Relaxed structures: amorphous Ti40Hf35Al25 oxide

A learned potential made each cell by melting and quenching, and DFT then relaxed it at 0 K.

A cell of the glass, with its volume free (Al8Hf12O64Ti14), relaxed in r2SCAN+rVV10:
98
Lattice="10.4473 0 0 0 10.4473 0 0 0 10.4473" pbc="T T T"
O 3.665 4.243 0.109
O 8.794 5.742 0.051
Hf 0.192 6.806 0.108
O 10.109 0.21 0.156
O 3.988 1.724 0.31
O 9.279 2.939 0.499
O 6.302 5.622 0.562
Ti 4.438 5.924 0.678
Hf 8.235 9.808 0.691
O 1.304 2.693 0.881
O 6.781 8.295 0.863
O 4.272 7.755 0.998
Ti 5.685 1.852 1.068
O 1.522 8.484 1.223
O 6.237 0.211 1.401
Ti 10.384 1.489 1.636
O 6.981 3.173 1.722
Hf 2.937 3.382 1.84
O 0.546 5.92 1.774
O 9.024 8.436 2.028
O 8.616 0.851 2.072
O 3.403 5.333 2.227
Hf 5.466 8.836 2.339
O 3.721 9.817 2.436
O 1.169 0.622 2.497
O 4.607 2.538 2.586
Al 8.109 2.379 2.834
Ti 1.981 9.372 2.758
O 9.759 2.803 3.142
Hf 1.714 5.982 3.34
O 5.374 7.169 3.547
O 1.718 3.839 3.604
O 2.545 7.807 3.812
Ti 8.764 8.538 3.773
O 6.987 9.333 3.766
O 0.208 8.876 3.905
O 7.994 6.607 4.149
Al 5.341 2.579 4.203
O 7.116 2.204 4.252
Al 0.225 3.29 4.549
O 5.234 0.726 4.624
O 5.419 4.35 4.648
O 2.228 10.355 4.625
Ti 6.206 6.086 4.694
O 8.985 0.066 4.793
O 0.242 6.017 4.76
O 3.129 5.728 4.91
O 3.738 2.46 5.18
Hf 7.123 0.33 5.269
Ti 3.597 0.531 5.485
O 0.578 1.756 5.512
Hf 0.335 10.019 5.539
O 9.427 3.969 5.746
Ti 3.546 4.207 5.729
Ti 9.182 6.202 5.702
Hf 3.244 7.576 5.722
O 8.841 8.154 5.816
O 5.267 6.811 6.225
O 4.217 9.321 6.2
O 7.426 5.402 6.335
O 1.5 8.499 6.294
O 1.84 3.953 6.579
O 6.758 9.553 6.92
O 7.359 1.87 6.98
Ti 8.069 3.667 7.028
O 2.697 0.901 7.137
Ti 1.451 2.232 7.062
O 4.366 4.433 7.302
O 2.472 6.531 7.385
O 9.807 6.776 7.503
Al 0.983 7.459 7.591
O 10.07 9.779 7.584
Al 5.14 9.425 7.699
Ti 5.884 5.831 7.809
Hf 8.421 8.563 7.852
O 5.066 0.692 8.277
O 0.343 1.602 8.402
Al 6.795 1.134 8.514
O 9.044 3.648 8.519
O 6.757 4.342 8.452
O 6.984 7.188 8.59
Hf 2.895 5.011 8.731
O 2.432 2.88 8.804
O 4.149 8.684 8.905
Ti 3.389 1.264 9.12
O 4.663 6.057 9.13
Al 0.519 10.214 9.11
O 1.068 8.314 9.152
O 7.689 10.211 9.159
O 0.843 5.13 9.342
Hf 0.279 3.25 9.641
O 2.253 10.436 9.65
O 6.617 2.208 9.896
O 8.995 8.146 9.889
O 2.545 6.583 10.187
Ti 2.911 8.392 10.203
Hf 7.655 4.026 10.347
Al 7.48 6.982 10.362

A cell of the glass, with its volume free (Al10Hf12O67Ti14), relaxed in r2SCAN+rVV10:
103
Lattice="10.5926 0 0 0 10.5926 0 0 0 10.5926" pbc="T T T"
O 8.059 6.41 0.105
O 0.181 2.419 0.156
O 2.067 10.518 0.215
Al 6.331 1.172 0.504
Al 3.1 1.331 0.638
Al 5.521 4.285 0.764
O 9.342 0.416 0.862
O 8.826 3.877 0.876
O 3.841 4.944 0.966
O 5.274 7.758 0.981
O 6.734 9.998 1.037
O 10.22 5.905 1.055
O 4.679 0.819 1.36
Al 4.993 9.533 1.434
Hf 3.212 6.986 1.51
Ti 9.121 2.228 1.573
Al 8.295 5.42 1.575
O 9.368 8.25 1.629
Ti 8.422 9.755 1.843
O 2.357 2.453 1.873
O 6.589 5.103 1.942
O 7.309 1.712 1.969
O 1.443 7.861 2.152
O 4.98 3.26 2.398
O 1.899 5.418 2.372
O 3.589 8.878 2.429
Ti 3.128 4.056 2.467
O 1.245 0.2 2.775
O 10.113 2.447 2.99
Hf 0.191 6.491 2.967
Al 1.179 1.852 3.146
O 4.43 6.462 3.116
O 8.794 5.98 3.153
O 5.638 9.86 3.255
Hf 5.546 1.331 3.372
O 8.974 10.246 3.506
Hf 1.838 9.199 3.685
Hf 5.719 4.86 3.812
O 7.609 3.947 4.242
Hf 5.086 8.126 4.228
O 3.818 1.201 4.338
O 3.684 4.318 4.304
O 0.141 5.038 4.427
O 1.758 2.765 4.529
O 0.381 7.887 4.533
Al 8.934 5.05 4.706
O 6.987 0.946 4.769
O 6.228 6.485 4.829
O 3.141 8.212 4.977
O 7.345 8.705 4.952
O 5.577 2.972 5.059
Ti 8.325 10.189 5.174
Ti 3.648 2.716 5.321
O 1.442 10.478 5.44
Ti 7.568 2.565 5.518
O 8.797 6.419 5.789
O 9.022 1.25 6.013
O 9.259 3.697 6.042
Hf 0.796 3.884 5.977
O 5.167 8.342 6.319
Hf 10.461 7.387 6.465
O 9.798 9.487 6.543
Hf 7.121 7.401 6.579
Al 3.312 7.982 6.732
Ti 0.447 0.359 6.752
O 2.685 3.272 6.842
O 0.907 5.623 6.947
O 6.47 5.548 7.162
O 0.418 2.276 7.253
O 7.27 9.661 7.333
O 4.912 1.157 7.401
O 7.24 2.656 7.394
O 3.517 6.388 7.637
O 1.575 7.935 7.557
Ti 9.201 2.499 7.732
O 3.486 9.413 7.768
O 8.884 7.643 7.862
Hf 5.379 9.878 8.184
O 1.317 0.005 8.346
O 4.662 3.872 8.344
Ti 5.147 5.688 8.267
Ti 8.731 9.434 8.422
Ti 5.765 2.291 8.502
Al 1.798 6.328 8.516
O 9.324 0.779 8.624
Al 2.96 3.364 8.609
O 5.919 7.681 8.572
O 9.363 3.896 8.795
O 1.866 4.58 9.27
O 0.128 6.396 9.348
O 6.389 0.689 9.375
Ti 2.592 9.242 9.388
O 3.275 2.089 9.703
O 10.382 9.093 9.746
O 7.944 8.697 9.917
O 5.771 5.59 10.028
O 4.347 9.626 10.047
Hf 0.268 0.512 10.06
O 2.584 7.464 10.051
Hf 10.579 4.448 10.225
Ti 6.494 7.344 10.294
O 6.017 2.842 10.435
Ti 9.644 7.496 10.424

A cell of the glass, with its volume free (Al8Hf13O66Ti14), relaxed in r2SCAN+rVV10:
101
Lattice="10.5145 0 0 0 10.5145 0 0 0 10.5145" pbc="T T T"
O 2.902 3.485 0.425
O 7.331 5.858 0.357
O 0.486 8.954 0.557
Hf 6.852 7.763 0.705
O 6.197 0.505 0.844
Ti 7.35 1.88 0.919
O 9.1 3.422 1.041
Al 2.183 9.363 1.103
O 4.941 6.444 1.227
Al 9.454 9.472 1.203
Al 10.234 2.062 1.295
Hf 9.134 5.432 1.308
O 0.58 6.057 1.316
O 9.027 0.764 1.474
Hf 6.021 4.608 1.451
O 8.696 7.729 1.776
O 3.936 9.596 1.835
Ti 2.841 3.387 2.154
O 6.548 2.705 2.384
O 0.951 2.782 2.354
O 2.25 7.621 2.436
O 6.363 8.414 2.602
O 1.69 10.375 2.562
O 3.701 1.857 2.657
O 7.475 5.189 2.746
Hf 4.187 7.711 2.694
O 4.471 4.223 2.767
Al 1.088 6.364 3.015
O 9.761 9.41 3.103
O 2 4.791 3.423
O 9.99 5.359 3.391
Ti 3.52 0.065 3.457
Ti 8.043 8.6 3.457
Al 5.297 2.435 3.673
O 5.249 0.586 4.011
Ti 0.592 10.396 4.049
O 10.292 1.399 4.141
Hf 0.264 3.422 4.174
Al 8.376 5.301 4.298
O 4.065 6.45 4.299
O 3.807 8.951 4.348
O 8.007 7.12 4.437
O 8.847 3.558 4.615
O 1.023 7 4.697
Ti 3.295 4.82 4.838
O 2.327 0.667 4.884
O 4.137 3.198 5.026
O 7.949 9.707 5.039
O 6.497 2.305 5.063
O 1.651 3.495 5.633
Ti 5.985 0.421 5.773
O 0.168 9.702 5.901
Hf 4.086 7.719 6.017
O 8.008 5.211 6.115
O 5.779 6.455 6.106
O 5.713 9.001 6.125
Hf 2.961 2.004 6.311
Hf 7.78 3.101 6.343
Hf 7.404 7.784 6.331
Ti 0.746 7.268 6.396
Ti 9.02 0.115 6.459
O 3.09 5.608 6.497
O 9.574 1.947 6.579
O 9.438 7.3 6.582
O 4.601 0.957 6.665
O 2.322 8.505 6.691
O 7.368 1.031 7.015
O 0.608 5.607 7.27
O 8.134 9.264 7.543
O 6.116 3.824 7.591
Ti 1.108 9.772 7.579
O 2.03 0.877 7.802
Ti 5.819 5.693 7.772
Al 2.116 4.709 7.892
Hf 9.16 5.682 7.913
O 3.416 3.311 8.016
O 4.522 7.217 8.092
O 10.009 0.151 8.175
O 8.756 3.769 8.187
O 7.308 6.693 8.195
O 0.588 8.23 8.395
Hf 9.93 2.201 8.65
O 1.055 3.373 8.573
O 5.85 10.245 8.814
Al 5.149 3.299 9.038
Ti 7.583 10.358 8.964
O 2.369 5.895 9.254
O 4.935 5.118 9.443
O 8.18 1.501 9.601
O 4.5 1.713 9.591
Hf 2.454 2.008 9.573
O 9.678 6.07 9.804
Ti 4.033 6.842 9.81
Hf 0.925 7.12 10.1
O 0.54 1.641 10.336
O 5.224 8.468 10.302
Ti 4.768 10.441 10.338
O 2.813 0.096 10.383
O 8.118 9.221 10.404
O 6.345 3.244 10.472
O 2.748 7.983 10.503

A cell of the glass, with its volume free (Al10Hf12O67Ti14), relaxed in r2SCAN+rVV10:
103
Lattice="10.7506 0 0 0 10.7506 0 0 0 10.7506" pbc="T T T"
O 8.084 9.463 0.586
Ti 1.801 5.289 0.703
O 2.175 9.556 0.679
Al 2.812 2.067 0.827
Al 5.614 2.2 0.766
Al 6.281 8.634 0.869
O 1.805 3.495 0.956
O 6.977 3.371 1.084
O 6.252 0.569 1.173
O 6.757 6.936 1.191
O 9.962 8.046 1.4
O 4.587 8.469 1.393
O 10.021 2.338 1.523
Ti 8.983 4.016 1.69
O 4.281 2.665 1.884
Ti 3.425 9.608 1.916
O 10.457 5.1 1.984
O 2.378 6.343 2.002
O 2.623 0.836 2.279
Ti 8.852 9.199 2.355
O 10.423 10.482 2.387
O 6.788 9.003 2.607
O 8.068 5.285 2.838
Ti 6.802 6.846 2.919
Al 6.512 0.074 3.008
Al 9.518 1.38 2.954
O 8.254 0.194 3.088
O 8.526 2.887 3.282
O 5.704 5.204 3.274
Ti 9.807 6.256 3.28
O 2.425 8.881 3.356
Ti 6.81 3.528 3.529
Al 2.147 7.144 3.479
O 8.545 7.645 3.548
O 4.741 10.38 3.494
Hf 4.053 1.742 3.641
O 6.093 1.795 3.582
Hf 1.181 10.571 3.645
O 0.027 1.524 4.241
O 0.563 6.893 4.178
O 5.407 7.407 4.446
O 4.124 3.53 4.543
Ti 4.632 5.595 4.736
O 2.918 6.11 4.697
O 9.777 5.138 4.761
Al 5.274 9.177 4.819
O 2.593 0.795 4.888
O 6.742 10.071 5.149
O 0.454 9.617 5.187
O 7 3.765 5.271
Hf 0.816 5.511 5.879
Ti 10.627 1.745 6.088
O 2.111 3.916 6.161
O 4.205 9.509 6.244
Al 3.822 3.409 6.324
Hf 8.51 4.512 6.314
O 10.363 3.482 6.455
O 4.801 4.889 6.497
Ti 3.055 0.202 6.574
O 9.157 0.9 6.575
O 4.342 1.695 6.585
O 1.522 7.3 6.691
O 9.241 8.62 6.704
Ti 0.404 8.736 6.785
O 7.205 5.982 6.928
Hf 7.767 10.166 6.868
O 9.769 6.054 7.081
O 1.359 1.647 7.243
O 6.75 8.406 7.436
O 1.631 10.029 7.381
Al 8.249 7.333 7.504
Al 5.653 5.718 7.814
Ti 1.652 3.322 8.007
O 1.186 5.219 7.972
O 6.225 0.246 8.08
O 4.456 6.966 8.07
O 3.485 3.198 8.259
O 8.487 3.965 8.254
Hf 4.946 8.962 8.293
O 3.669 0.124 8.503
Ti 4.694 1.665 8.638
Hf 2.282 6.866 8.85
O 0.583 8.378 8.882
O 8.498 9.831 8.865
Hf 10.047 5.285 9.048
O 6.159 4.767 9.201
O 8.804 7.038 9.197
O 0.235 3.345 9.257
O 3.156 8.595 9.273
O 6.271 2.141 9.648
Hf 1.811 10.121 9.552
Ti 7.422 3.668 9.797
O 8.633 1.722 9.94
Hf 7.273 0.204 9.973
O 5.905 9.259 10.014
O 3.025 5.584 10.144
Hf 9.68 8.614 10.176
O 10.604 10.488 10.164
O 1.783 1.312 10.252
O 0.59 6.237 10.276
O 4.173 1.725 10.447
Hf 10.546 1.762 10.462
O 8.929 4.543 10.66

A cell of the glass, with its volume free (Al8Hf12O64Ti14), relaxed in r2SCAN+rVV10:
98
Lattice="10.5495 0 0 0 10.5495 0 0 0 10.5495" pbc="T T T"
O 8.244 4.451 0.147
O 9.254 10.166 0.076
O 9.266 7.456 0.194
O 1.278 9.765 0.152
O 0.42 5.249 0.313
O 5.716 4.668 0.693
O 3.619 8.211 0.748
O 3.261 5.829 1.072
Hf 8.896 1.479 1.263
Hf 5.145 6.653 1.306
O 6.275 10.476 1.296
Hf 10.211 8.917 1.477
O 2.963 1.941 1.644
O 1.129 7.444 1.804
Ti 7.528 4.56 1.921
Ti 3.615 4.049 2.016
O 7.469 2.694 2.21
O 10.536 2.069 2.38
Hf 0.678 5.567 2.378
O 7.021 6.245 2.426
Ti 2.7 8.523 2.465
O 9.262 5.072 2.575
O 3.705 10.107 2.623
O 9.268 10.477 2.553
Al 5.498 9.753 2.676
O 2.06 4.265 2.85
O 4.972 8 2.783
O 1.178 9.681 2.856
O 4.758 2.856 3.032
O 4.635 5.389 3.043
O 9.101 8.067 2.975
Al 3.731 1.312 3.175
Ti 0.72 0.876 3.545
Ti 6.473 2.484 3.925
O 2.811 7.277 3.861
O 6.74 9.303 3.865
O 5.351 0.706 3.956
Hf 8.544 6.459 4.051
O 2.299 1.338 4.205
O 7.216 4.239 4.16
O 0.199 6.25 4.315
Hf 8.599 9.758 4.332
O 8.017 1.498 4.506
Hf 4.905 6.741 4.491
O 10.214 0.377 5.083
Al 1.628 6.943 5.108
O 6.786 6.561 5.182
Al 5.78 10.045 5.285
O 8.993 8.085 5.426
O 4.744 8.57 5.518
O 5.827 2.818 5.693
O 0.048 3.034 5.77
Ti 9.245 1.844 5.926
O 2.061 5.434 5.937
O 4.766 5.358 6.074
O 8.829 5.568 6.124
O 2.052 8.346 6.092
O 7.321 10.191 6.113
Hf 6.819 4.626 6.161
O 4.508 0.305 6.43
Al 3.522 9.356 6.501
O 8.17 3.139 6.729
Hf 0.194 4.766 6.733
Al 5.155 1.844 7.015
Ti 8.987 7.36 7.086
Ti 3.388 4.694 7.193
O 0.193 6.914 7.308
O 4.002 3.058 7.603
O 9.102 1.068 7.834
Al 1.428 8.224 7.785
Al 7.614 10.462 7.806
O 6.518 1.385 8.049
O 8.561 8.883 8.016
O 0.541 9.672 7.962
O 1.684 4.563 8.178
O 3.195 9.046 8.16
O 6.528 4.167 8.39
O 9.653 4.442 8.497
O 8.13 6.576 8.672
Hf 8.213 2.82 8.821
O 4.054 5.492 8.763
O 6.728 9.747 9.227
Hf 0.126 0.436 9.293
O 1.805 1.506 9.264
O 1.827 7.409 9.332
Ti 5.124 4.069 9.589
Ti 7.805 8.163 9.73
Hf 2.201 5.551 9.898
Ti 9.337 5.606 9.914
O 4.982 2.275 9.967
Ti 2.865 9.181 9.98
O 9.789 2.183 10.12
O 4.025 0.098 10.189
Ti 5.961 0.583 10.204
Ti 3.131 1.844 10.398
O 7.387 1.786 10.368
O 3.201 3.761 10.51
O 6.355 7.469 10.488
